Relaxed structures from a DFT study of AlH2(hfac) adsorbed on Ru(0001)

They can include metastable forms and reference structures, such as a clean host or a free molecule. Learned potentials proposed many of the starting structures, and made any amorphous part.

A slab (AlC5F6H3O2Ru100), relaxed in rev-vdW-DF2 with the first 50 atoms held:
117
Lattice="13.5531 0 0 -6.7765 11.7373 0 0 0 27.5" pbc="T T F"
Ru 0 1.565 6
Ru 2.711 1.565 6
Ru 5.421 1.565 6
Ru 8.132 1.565 6
Ru 10.842 1.565 6
Ru -1.355 3.912 6
Ru 1.355 3.912 6
Ru 4.066 3.912 6
Ru 6.777 3.912 6
Ru 9.487 3.912 6
Ru -2.711 6.26 6
Ru 0 6.26 6
Ru 2.711 6.26 6
Ru 5.421 6.26 6
Ru 8.132 6.26 6
Ru -4.066 8.607 6
Ru -1.355 8.607 6
Ru 1.355 8.607 6
Ru 4.066 8.607 6
Ru 6.776 8.607 6
Ru -5.421 10.955 6
Ru -2.711 10.955 6
Ru 0 10.955 6
Ru 2.711 10.955 6
Ru 5.421 10.955 6
Ru 1.355 0.782 8.138
Ru 4.066 0.782 8.138
Ru 6.777 0.782 8.138
Ru 9.487 0.782 8.138
Ru 12.198 0.782 8.138
Ru 0 3.13 8.138
Ru 2.711 3.13 8.138
Ru 5.421 3.13 8.138
Ru 8.132 3.13 8.138
Ru 10.843 3.13 8.138
Ru -1.355 5.477 8.138
Ru 1.355 5.477 8.138
Ru 4.066 5.477 8.138
Ru 6.777 5.477 8.138
Ru 9.487 5.477 8.138
Ru -2.711 7.825 8.138
Ru 0 7.825 8.138
Ru 2.711 7.825 8.138
Ru 5.421 7.825 8.138
Ru 8.132 7.825 8.138
Ru -4.066 10.172 8.138
Ru -1.355 10.172 8.138
Ru 1.355 10.172 8.138
Ru 4.066 10.172 8.138
Ru 6.777 10.172 8.138
Ru -0.004 1.563 10.276
Ru 2.705 1.565 10.282
Ru 5.42 1.567 10.28
Ru 8.135 1.565 10.282
Ru 10.844 1.563 10.276
Ru -1.356 3.911 10.275
Ru 1.354 3.916 10.268
Ru 4.072 3.905 10.263
Ru 6.769 3.906 10.265
Ru 9.485 3.915 10.268
Ru -2.71 6.259 10.283
Ru -0.003 6.259 10.283
Ru 2.701 6.266 10.258
Ru 5.422 6.269 10.262
Ru 8.139 6.266 10.26
Ru -4.069 8.611 10.282
Ru -1.357 8.609 10.276
Ru 1.354 8.613 10.281
Ru 4.067 8.602 10.277
Ru 6.772 8.6 10.278
Ru -5.42 10.959 10.275
Ru -2.71 10.955 10.277
Ru -0.002 10.955 10.276
Ru 2.708 10.959 10.275
Ru 5.42 10.96 10.274
Ru 1.353 0.783 12.343
Ru 4.067 0.787 12.341
Ru 6.775 0.786 12.342
Ru 9.488 0.783 12.344
Ru 12.197 0.782 12.343
Ru 0.002 3.131 12.341
Ru 2.701 3.106 12.335
Ru 5.42 3.099 12.343
Ru 8.145 3.105 12.335
Ru 10.841 3.131 12.34
Ru -1.355 5.474 12.344
Ru 1.326 5.483 12.336
Ru 9.517 5.479 12.336
Ru -2.708 7.826 12.342
Ru -0.004 7.826 12.341
Ru 2.688 7.849 12.336
Ru 8.149 7.848 12.338
Ru -4.069 10.175 12.341
Ru -1.355 10.176 12.342
Ru 1.36 10.176 12.342
Ru 4.068 10.166 12.34
Ru 6.775 10.166 12.339
Ru 3.997 5.469 12.394
Ru 6.849 5.465 12.41
Ru 5.416 7.878 12.351
H 3.536 5.497 14.009
H 7.271 5.456 14.047
Al 5.426 5.611 14.41
O 5.342 7.095 15.497
O 5.268 4.427 15.805
F 3.604 9.163 16.325
C 4.736 7.114 16.633
C 4.677 4.708 16.914
F 3.506 2.664 17.085
C 4.461 8.528 17.156
F 5.603 9.242 17.208
C 4.346 5.988 17.361
C 4.35 3.472 17.76
F 5.474 2.778 18.028
H 3.84 6.112 18.314
F 3.914 8.512 18.391
F 3.768 3.802 18.933

A slab (AlC5F6H3O2Ru100), relaxed in rev-vdW-DF2 with the first 50 atoms held:
117
Lattice="13.5531 0 0 -6.7765 11.7373 0 0 0 27.5" pbc="T T F"
Ru 0 1.565 6
Ru 2.711 1.565 6
Ru 5.421 1.565 6
Ru 8.132 1.565 6
Ru 10.842 1.565 6
Ru -1.355 3.912 6
Ru 1.355 3.912 6
Ru 4.066 3.912 6
Ru 6.777 3.912 6
Ru 9.487 3.912 6
Ru -2.711 6.26 6
Ru 0 6.26 6
Ru 2.711 6.26 6
Ru 5.421 6.26 6
Ru 8.132 6.26 6
Ru -4.066 8.607 6
Ru -1.355 8.607 6
Ru 1.355 8.607 6
Ru 4.066 8.607 6
Ru 6.776 8.607 6
Ru -5.421 10.955 6
Ru -2.711 10.955 6
Ru 0 10.955 6
Ru 2.711 10.955 6
Ru 5.421 10.955 6
Ru 1.355 0.782 8.138
Ru 4.066 0.782 8.138
Ru 6.777 0.782 8.138
Ru 9.487 0.782 8.138
Ru 12.198 0.782 8.138
Ru 0 3.13 8.138
Ru 2.711 3.13 8.138
Ru 5.421 3.13 8.138
Ru 8.132 3.13 8.138
Ru 10.843 3.13 8.138
Ru -1.355 5.477 8.138
Ru 1.355 5.477 8.138
Ru 4.066 5.477 8.138
Ru 6.777 5.477 8.138
Ru 9.487 5.477 8.138
Ru -2.711 7.825 8.138
Ru 0 7.825 8.138
Ru 2.711 7.825 8.138
Ru 5.421 7.825 8.138
Ru 8.132 7.825 8.138
Ru -4.066 10.172 8.138
Ru -1.355 10.172 8.138
Ru 1.355 10.172 8.138
Ru 4.066 10.172 8.138
Ru 6.777 10.172 8.138
Ru 0.011 1.563 10.247
Ru 4.07 8.579 10.241
Ru 2.713 1.565 10.279
Ru 5.419 1.565 10.281
Ru 8.131 1.567 10.279
Ru 10.832 1.57 10.283
Ru -1.356 3.919 10.276
Ru 1.363 3.918 10.266
Ru 4.067 3.909 10.276
Ru 6.779 3.911 10.28
Ru 9.481 3.921 10.27
Ru 2.707 6.247 10.279
Ru -2.711 6.262 10.274
Ru 0 6.261 10.279
Ru 5.424 6.257 10.281
Ru 8.133 6.265 10.284
Ru -4.072 8.612 10.276
Ru -1.354 8.609 10.276
Ru 1.348 8.619 10.271
Ru 6.78 8.615 10.283
Ru -5.421 10.956 10.282
Ru -2.714 10.95 10.288
Ru -0.002 10.95 10.265
Ru 2.683 10.972 10.261
Ru 5.428 10.957 10.266
Ru 1.382 0.79 12.339
Ru 4.067 0.779 12.343
Ru 6.745 0.796 12.329
Ru 12.216 0.854 12.333
Ru 0.024 3.139 12.345
Ru 2.706 3.123 12.337
Ru 5.424 3.125 12.341
Ru 8.128 3.147 12.341
Ru 10.833 3.174 12.349
Ru -1.35 5.495 12.339
Ru 1.347 5.466 12.337
Ru 4.07 5.473 12.34
Ru 6.779 5.472 12.342
Ru 9.486 5.492 12.341
Ru -2.71 7.825 12.341
Ru -0.011 7.826 12.339
Ru 2.714 7.77 12.317
Ru 5.425 7.777 12.326
Ru 8.14 7.813 12.346
Ru 4.015 10.102 12.258
Ru -4.047 10.173 12.347
Ru -1.359 10.172 12.344
Ru 9.46 0.829 12.431
Ru 1.405 10.155 12.425
Ru 6.783 10.165 12.477
H -1.328 2.316 13.433
H 6.648 10.031 14.24
Al 5.181 11.095 14.316
O 3.72 9.958 14.352
C 2.345 10.381 14.406
C 9.01 0.117 14.641
H 7.994 0.484 14.817
C 10.019 0.883 15.251
F 1.779 8.231 15.305
O 11.256 0.526 15.504
F 8.445 2.686 15.503
C 1.683 9.568 15.517
F 10.575 3.191 15.562
F 0.372 9.88 15.649
C 9.669 2.238 15.875
F 2.274 9.813 16.721
F 9.663 2.109 17.221

A slab (AlC5F6H3O2Ru100), relaxed in rev-vdW-DF2 with the first 50 atoms held:
117
Lattice="13.5531 0 0 -6.7765 11.7373 0 0 0 27.5" pbc="T T F"
Ru 0 1.565 6
Ru 2.711 1.565 6
Ru 5.421 1.565 6
Ru 8.132 1.565 6
Ru 10.842 1.565 6
Ru -1.355 3.912 6
Ru 1.355 3.912 6
Ru 4.066 3.912 6
Ru 6.777 3.912 6
Ru 9.487 3.912 6
Ru -2.711 6.26 6
Ru 0 6.26 6
Ru 2.711 6.26 6
Ru 5.421 6.26 6
Ru 8.132 6.26 6
Ru -4.066 8.607 6
Ru -1.355 8.607 6
Ru 1.355 8.607 6
Ru 4.066 8.607 6
Ru 6.776 8.607 6
Ru -5.421 10.955 6
Ru -2.711 10.955 6
Ru 0 10.955 6
Ru 2.711 10.955 6
Ru 5.421 10.955 6
Ru 1.355 0.782 8.138
Ru 4.066 0.782 8.138
Ru 6.777 0.782 8.138
Ru 9.487 0.782 8.138
Ru 12.198 0.782 8.138
Ru 0 3.13 8.138
Ru 2.711 3.13 8.138
Ru 5.421 3.13 8.138
Ru 8.132 3.13 8.138
Ru 10.843 3.13 8.138
Ru -1.355 5.477 8.138
Ru 1.355 5.477 8.138
Ru 4.066 5.477 8.138
Ru 6.777 5.477 8.138
Ru 9.487 5.477 8.138
Ru -2.711 7.825 8.138
Ru 0 7.825 8.138
Ru 2.711 7.825 8.138
Ru 5.421 7.825 8.138
Ru 8.132 7.825 8.138
Ru -4.066 10.172 8.138
Ru -1.355 10.172 8.138
Ru 1.355 10.172 8.138
Ru 4.066 10.172 8.138
Ru 6.777 10.172 8.138
Ru 6.798 3.933 10.244
Ru 5.419 1.54 10.258
Ru -0.011 1.564 10.277
Ru 2.702 1.557 10.277
Ru 8.12 1.553 10.28
Ru 10.84 1.565 10.281
Ru -1.351 3.91 10.279
Ru 1.362 3.917 10.282
Ru 4.054 3.91 10.277
Ru 9.501 3.916 10.279
Ru -2.71 6.263 10.274
Ru 0.001 6.258 10.285
Ru 2.711 6.263 10.269
Ru 5.425 6.262 10.26
Ru 8.137 6.266 10.274
Ru -4.066 8.608 10.279
Ru -1.352 8.604 10.284
Ru 1.361 8.607 10.289
Ru 4.065 8.602 10.273
Ru 6.771 8.608 10.281
Ru -5.423 10.954 10.277
Ru -2.707 10.953 10.273
Ru 0 10.957 10.26
Ru 2.705 10.958 10.276
Ru 5.417 10.956 10.269
Ru 1.297 0.765 12.335
Ru 9.493 0.774 12.34
Ru 12.169 0.779 12.336
Ru -0.013 3.141 12.331
Ru 10.862 3.131 12.34
Ru 5.512 3.16 12.265
Ru 8.178 3.162 12.32
Ru -1.352 5.476 12.341
Ru 1.329 5.492 12.342
Ru 6.802 5.512 12.324
Ru 9.489 5.485 12.338
Ru -2.707 7.83 12.341
Ru 0.005 7.822 12.341
Ru 2.699 7.847 12.346
Ru 5.428 7.833 12.339
Ru 8.136 7.829 12.34
Ru -4.076 10.139 12.335
Ru -1.351 10.14 12.331
Ru 1.352 10.176 12.342
Ru 4.063 10.17 12.34
Ru 6.76 10.155 12.332
Ru 6.762 0.843 12.43
Ru 2.7 3.098 12.37
Ru 4.064 5.488 12.438
Ru 4.02 0.723 12.461
H 3.518 5.73 13.99
O 5.914 2.995 14.324
C 6.141 1.593 14.401
C 4.892 0.817 14.504
C 3.552 1.351 14.491
O 3.211 2.707 14.485
Al 4.44 4.088 14.655
F 1.249 0.822 14.882
H -1.779 11.569 14.968
C 2.536 0.607 15.338
F 8.297 1.996 15.358
F -4.048 11.006 15.353
C 7.129 1.331 15.533
F 7.41 0.011 15.655
H 4.526 4.661 16.125
F 2.554 1.038 16.614
F 6.619 1.744 16.726

A slab (AlC5F6H3O2Ru100), relaxed in rev-vdW-DF2 with the first 50 atoms held:
117
Lattice="13.5531 0 0 -6.7765 11.7373 0 0 0 27.5" pbc="T T F"
Ru 0 1.565 6
Ru 2.711 1.565 6
Ru 5.421 1.565 6
Ru 8.132 1.565 6
Ru 10.842 1.565 6
Ru -1.355 3.912 6
Ru 1.355 3.912 6
Ru 4.066 3.912 6
Ru 6.777 3.912 6
Ru 9.487 3.912 6
Ru -2.711 6.26 6
Ru 0 6.26 6
Ru 2.711 6.26 6
Ru 5.421 6.26 6
Ru 8.132 6.26 6
Ru -4.066 8.607 6
Ru -1.355 8.607 6
Ru 1.355 8.607 6
Ru 4.066 8.607 6
Ru 6.776 8.607 6
Ru -5.421 10.955 6
Ru -2.711 10.955 6
Ru 0 10.955 6
Ru 2.711 10.955 6
Ru 5.421 10.955 6
Ru 1.355 0.782 8.138
Ru 4.066 0.782 8.138
Ru 6.777 0.782 8.138
Ru 9.487 0.782 8.138
Ru 12.198 0.782 8.138
Ru 0 3.13 8.138
Ru 2.711 3.13 8.138
Ru 5.421 3.13 8.138
Ru 8.132 3.13 8.138
Ru 10.843 3.13 8.138
Ru -1.355 5.477 8.138
Ru 1.355 5.477 8.138
Ru 4.066 5.477 8.138
Ru 6.777 5.477 8.138
Ru 9.487 5.477 8.138
Ru -2.711 7.825 8.138
Ru 0 7.825 8.138
Ru 2.711 7.825 8.138
Ru 5.421 7.825 8.138
Ru 8.132 7.825 8.138
Ru -4.066 10.172 8.138
Ru -1.355 10.172 8.138
Ru 1.355 10.172 8.138
Ru 4.066 10.172 8.138
Ru 6.777 10.172 8.138
Ru 4.072 8.575 10.235
Ru 0.008 1.558 10.256
Ru 2.713 1.565 10.279
Ru 5.421 1.565 10.283
Ru 8.141 1.56 10.283
Ru 10.825 1.569 10.276
Ru -1.357 3.921 10.279
Ru 1.366 3.919 10.259
Ru 4.068 3.908 10.276
Ru 6.778 3.912 10.283
Ru 9.478 3.92 10.271
Ru 2.707 6.246 10.277
Ru -2.711 6.261 10.273
Ru 0 6.259 10.279
Ru 5.427 6.255 10.282
Ru 8.133 6.267 10.283
Ru -4.072 8.612 10.276
Ru -1.354 8.609 10.274
Ru 1.349 8.623 10.276
Ru 6.78 8.618 10.284
Ru -2.717 10.949 10.287
Ru -5.422 10.954 10.282
Ru -0.002 10.955 10.26
Ru 2.682 10.976 10.254
Ru 5.422 10.959 10.269
Ru 1.383 0.79 12.34
Ru 4.07 0.78 12.342
Ru 6.75 0.793 12.329
Ru 12.225 0.868 12.325
Ru 0.025 3.138 12.342
Ru 2.707 3.124 12.336
Ru 5.418 3.125 12.339
Ru 8.127 3.15 12.347
Ru 10.843 3.175 12.344
Ru -1.349 5.5 12.339
Ru 1.349 5.465 12.336
Ru 4.071 5.471 12.338
Ru 6.779 5.473 12.342
Ru 9.486 5.501 12.339
Ru -2.709 7.826 12.34
Ru -0.015 7.824 12.336
Ru 2.716 7.765 12.314
Ru 5.426 7.779 12.324
Ru 8.137 7.816 12.347
Ru 4.008 10.088 12.255
Ru -4.048 10.172 12.348
Ru -1.365 10.17 12.34
Ru 1.403 10.133 12.424
Ru 9.471 0.844 12.52
Ru 6.776 10.174 12.487
H -1.295 2.367 13.428
H 6.639 10.05 14.256
Al 5.133 11.052 14.309
O 3.692 9.895 14.354
C 2.309 10.257 14.411
C 2.064 11.713 14.503
H 7.822 0.252 14.801
C 9.872 0.94 14.796
F 8.22 2.679 15.08
O 11.12 0.603 15.235
F 10.331 3.226 15.337
F 1.821 8.098 15.317
C 9.442 2.22 15.504
C 1.667 9.432 15.517
F 0.342 9.688 15.631
F 2.235 9.713 16.723
F 9.326 2.007 16.834
